Relaxed structures from a DFT study of interstitial F in amorphous In-Ga-Zn oxide (In:Ga:Zn = 1:4:1)

They can include metastable forms and reference structures, such as a clean host or a free molecule. Learned potentials proposed many of the starting structures, and made any amorphous part.

A periodic cell (FGa48In12O102Zn12, charge -1), relaxed in r2SCAN:
175
Lattice="12.8856 0 0 0 12.8856 0 0 0 12.8856" pbc="T T T"
In 1.764 3.361 0.139
In 11.914 8.286 0.079
O 9.754 4.427 0.151
O 12.2 3.106 0.316
O 7.414 3.382 0.309
Ga 1.973 7.822 0.275
O 4.57 12.163 0.324
Ga 6.328 0.166 0.427
O 3.928 4.068 0.419
Ga 9.088 2.579 0.604
O 5.831 8.416 0.65
O 8.44 0.774 0.789
Ga 1.803 10.776 0.914
O 3.646 6.699 1.002
O 2.892 9.261 1.012
Ga 11.452 11.708 1.01
O 5.425 1.668 1.052
O 12.8 10.404 1.236
O 12.356 0.411 1.281
O 8.219 9.011 1.334
Ga 10.355 6.031 1.353
O 0.638 7.534 1.498
Ga 7.373 7.302 1.601
Zn 6.458 10.053 1.602
O 1.562 4.614 1.834
O 6.881 11.85 1.76
In 3.786 0.634 1.891
O 10.894 8.008 1.924
Ga 4.405 8.169 1.867
O 9.907 11.293 1.881
O 2.13 1.992 1.976
O 2.112 12.201 2.002
Ga 11.689 3.277 2.132
Zn 3.557 5.082 2.079
O 10.063 2.449 2.191
Ga 8.559 12.49 2.212
O 11.57 5.087 2.396
O 8.757 6.123 2.352
Ga 0.821 0.671 2.52
O 5.935 6.861 2.728
Zn 9.714 9.463 2.729
Zn 0.415 5.988 2.811
O 5.039 9.559 2.861
In 12.68 9.067 2.96
O 0.007 2.426 3.315
Ga 1.684 3.41 3.31
O 3.513 4.014 3.735
O 6.217 3.839 3.846
O 8.43 0.274 3.91
O 4.202 1.195 3.87
O 3.017 6.993 3.941
Zn 9.723 1.781 3.975
O 8.684 8.392 3.999
O 1.506 9.832 4.031
O 11.233 10.104 4.009
Ga 9.184 6.674 4.053
O 0.814 0.14 4.327
O 0.211 7.456 4.252
Ga 4.94 2.751 4.538
O 1.138 4.843 4.459
Ga 6.056 6.693 4.522
In 4.879 10.048 4.796
O 3.549 11.645 4.78
O 9.256 3.439 4.923
Ga 2.017 8.233 4.876
Ga 1.725 11.508 4.893
O 11.053 0.871 4.977
Ga 7.543 3.936 5.001
Ga 3.015 5.412 4.964
O 7.729 5.925 5.133
O 10.587 6.131 5.055
Ga 12.762 1.584 5.326
Ga 4.709 0.118 5.388
O 6.205 8.364 5.442
O 6.099 11.623 5.422
Ga 7.813 12.247 5.395
O 6.06 1.431 5.643
O 8.889 10.735 5.649
O 4.816 5.917 5.697
Ga 12.048 7.229 5.726
Zn 8.057 9.019 5.708
Ga 10.766 10.42 5.722
O 1.484 2.575 5.873
O 11.893 3.368 5.853
Ga 10.445 4.444 5.969
O 3.592 8.91 5.974
O 4.213 3.337 6.269
Ga 0.6 4.296 6.277
O 11.242 8.715 6.497
O 1.226 8.038 6.632
O 2.309 5.201 6.724
O 1.265 11.163 6.652
O 7.018 3.849 6.783
In 10.48 0.522 6.908
O 3.515 0.576 6.873
O 12.46 5.872 6.872
O 8.362 0.284 6.971
Ga 2.884 2.298 7.034
Ga 5.338 4.632 7.07
Ga 8.128 6.078 7.087
O 11.188 11.48 7.147
In 5.129 7.848 7.192
O 8.66 7.849 7.179
O 12.602 0.984 7.259
Zn 6.826 1.96 7.333
O 9.542 5.009 7.511
In 2.356 9.687 7.55
Ga 1.898 6.68 7.699
O 6.408 6.241 7.759
Ga 10.306 8.251 7.997
O 4.056 10.932 8.012
Zn 0.092 11.951 8.02
O 10.33 2.149 8.297
O 0.153 3.891 8.271
O 3.481 7.413 8.342
Ga 12.16 2.334 8.474
O 6.29 9.152 8.53
Ga 3.387 12.585 8.486
F 5.173 1.731 8.581
Ga 12.138 5.488 8.742
Ga 8.127 12.747 8.785
O 5.049 4.441 8.879
O 2.647 2.416 8.966
O 6.445 12.143 9.036
O 11.029 6.976 9.073
O 9.532 9.547 9.061
O 0.92 6.323 9.228
Ga 5.429 10.645 9.195
O 1.686 12.636 9.167
O 7.605 1.638 9.255
Ga 7.882 8.773 9.421
O 2.168 9.423 9.577
O 8.049 7.008 9.813
O 12.528 10.835 9.762
In 9.283 2.851 9.923
Ga 4.067 3.271 9.866
In 6.346 5.751 9.929
Zn 9.604 5.896 9.875
O 9.421 12.365 9.957
Ga 1.543 1.315 10.126
O 12.573 1.563 10.103
Ga 5.922 0.882 10.218
O 11.033 4.505 10.213
Zn 3.417 8.118 10.193
O 4.173 12.846 10.221
O 8.181 4.53 10.503
In 10.617 10.75 10.465
Ga 1.683 5.587 10.683
Ga 1.033 10.194 10.749
O 4.691 10.17 10.848
O 3.221 4.601 10.864
O 5.005 7.163 10.859
O 5.164 2.417 11.094
O 7.558 9.397 11.178
O 6.942 0.145 11.598
O 2.556 6.936 11.633
Ga 3.831 11.659 11.624
Zn 5.775 8.764 11.682
Zn 8.968 0.181 11.777
O 9.903 1.981 11.769
O 0.588 4.686 11.76
O 1.577 1.589 11.936
Ga 11.592 4.604 12.045
O 5.956 5.046 11.99
O 0.716 8.826 11.957
O 10.331 9.271 11.985
O 2.032 11.268 11.977
In 12.061 1.254 12.136
O 11.005 12.199 12.144
Ga 4.207 5.812 12.156
Ga 7.973 4.952 12.356
Ga 8.673 8.636 12.428
O 11.222 6.368 12.588
Ga 5.552 3.178 12.799
O 8.112 6.803 12.776

A periodic cell (FGa48In12O102Zn12, charge -1), relaxed in HSE06:
175
Lattice="12.8856 0 0 0 12.8856 0 0 0 12.8856" pbc="T T T"
In 1.761 3.359 0.143
O 9.751 4.43 0.149
In 11.914 8.274 0.084
O 12.191 3.103 0.303
O 7.413 3.388 0.302
Ga 1.972 7.832 0.281
O 4.561 12.177 0.324
Ga 6.317 0.167 0.427
O 3.926 4.074 0.399
Ga 9.084 2.583 0.604
O 5.839 8.429 0.65
O 8.442 0.781 0.793
Ga 1.805 10.785 0.915
O 5.415 1.67 1.038
O 3.658 6.705 0.999
O 2.889 9.265 1.018
Ga 11.461 11.714 1.014
O 12.368 0.414 1.276
O 8.224 9.004 1.335
O 12.811 10.416 1.253
Ga 10.36 6.014 1.351
O 0.643 7.542 1.505
Ga 7.383 7.3 1.603
Zn 6.469 10.049 1.625
O 6.892 11.85 1.741
O 1.566 4.61 1.826
Ga 4.412 8.183 1.845
In 3.784 0.648 1.887
O 10.91 8.014 1.921
O 9.917 11.307 1.888
O 2.132 1.994 1.976
O 2.12 12.213 1.993
Ga 11.693 3.271 2.122
Zn 3.559 5.075 2.066
O 10.065 2.454 2.187
Ga 8.56 12.494 2.207
O 11.577 5.078 2.388
O 8.773 6.132 2.352
Ga 0.825 0.673 2.523
O 5.953 6.866 2.729
Zn 9.729 9.46 2.727
Zn 0.415 5.991 2.814
O 5.044 9.545 2.874
In 12.687 9.072 2.964
O 0.013 2.428 3.305
Ga 1.682 3.416 3.301
O 3.506 4.014 3.733
O 6.217 3.816 3.841
O 8.434 0.262 3.91
O 4.213 1.189 3.861
Zn 9.712 1.787 3.972
O 3.002 6.994 3.966
O 8.69 8.39 3.999
O 1.498 9.834 4.049
O 11.241 10.097 4.014
Ga 9.18 6.675 4.054
O 0.81 0.141 4.33
O 0.203 7.467 4.259
Ga 4.939 2.744 4.54
O 1.137 4.834 4.456
Ga 6.05 6.707 4.522
In 4.868 10.054 4.795
O 3.544 11.646 4.79
O 9.241 3.447 4.919
Ga 2.011 8.237 4.889
Ga 1.721 11.511 4.904
O 11.047 0.896 4.99
Ga 7.532 3.946 4.997
Ga 3.011 5.408 4.962
O 7.722 5.931 5.127
O 10.58 6.129 5.055
Ga 12.759 1.59 5.335
Ga 4.707 0.118 5.386
O 6.195 8.368 5.446
O 6.097 11.622 5.405
Ga 7.813 12.24 5.397
O 6.052 1.425 5.645
O 8.888 10.731 5.646
O 4.819 5.911 5.685
Ga 12.035 7.224 5.722
Zn 8.053 9.015 5.702
Ga 10.761 10.413 5.72
O 11.886 3.381 5.848
O 1.471 2.574 5.895
Ga 10.431 4.443 5.961
O 3.602 8.923 5.984
O 4.208 3.336 6.266
Ga 0.594 4.298 6.274
O 11.235 8.709 6.496
O 1.243 8.048 6.642
O 2.302 5.205 6.716
O 1.277 11.164 6.664
O 7.005 3.848 6.771
In 10.479 0.522 6.907
O 3.518 0.58 6.88
O 12.475 5.884 6.871
O 8.369 0.264 6.979
Ga 2.884 2.299 7.037
Ga 5.333 4.635 7.061
Ga 8.115 6.088 7.079
O 11.189 11.488 7.127
In 5.131 7.855 7.194
O 8.659 7.851 7.178
O 12.583 0.989 7.267
Zn 6.824 1.96 7.33
O 9.523 5.015 7.495
In 2.363 9.689 7.553
O 6.398 6.245 7.749
Ga 1.9 6.679 7.695
Ga 10.303 8.245 7.995
O 4.048 10.934 8.034
Zn 0.09 11.952 8.02
O 10.323 2.131 8.319
O 0.133 3.889 8.261
O 3.486 7.41 8.332
Ga 12.148 2.335 8.484
O 6.29 9.152 8.537
Ga 3.384 12.589 8.491
F 5.186 1.722 8.58
Ga 12.149 5.491 8.739
Ga 8.127 12.743 8.795
O 5.066 4.436 8.872
O 2.656 2.426 8.97
O 6.45 12.137 9.05
O 11.027 6.962 9.055
O 9.539 9.524 9.077
O 0.932 6.309 9.228
Ga 5.43 10.645 9.201
O 1.687 12.659 9.168
O 7.611 1.629 9.259
Ga 7.883 8.758 9.421
O 2.156 9.414 9.572
Zn 9.598 5.869 9.831
O 8.038 6.988 9.79
O 12.523 10.834 9.78
In 9.274 2.836 9.936
Ga 4.07 3.287 9.867
In 6.339 5.749 9.924
O 9.404 12.33 9.974
Ga 1.545 1.332 10.127
O 12.578 1.579 10.114
Ga 5.918 0.879 10.221
O 11.042 4.504 10.214
Zn 3.409 8.104 10.184
O 4.175 12.841 10.223
O 8.187 4.52 10.499
In 10.618 10.74 10.476
Ga 1.685 5.593 10.696
O 3.235 4.63 10.845
Ga 1.031 10.184 10.752
O 5.003 7.157 10.859
O 4.697 10.173 10.852
O 5.161 2.421 11.086
O 7.567 9.368 11.178
O 6.935 0.156 11.604
O 2.55 6.943 11.643
Ga 3.834 11.657 11.625
Zn 5.778 8.759 11.678
Zn 8.964 0.18 11.783
O 9.898 1.979 11.769
O 0.599 4.68 11.766
O 1.578 1.608 11.933
Ga 11.598 4.603 12.038
O 5.959 5.045 11.975
O 0.706 8.831 11.972
O 10.336 9.264 11.991
O 2.04 11.254 11.975
In 12.058 1.253 12.136
O 11.017 12.202 12.15
Ga 4.211 5.815 12.15
Ga 7.975 4.95 12.346
Ga 8.678 8.629 12.434
O 11.236 6.359 12.601
Ga 5.552 3.179 12.788
O 8.113 6.798 12.78
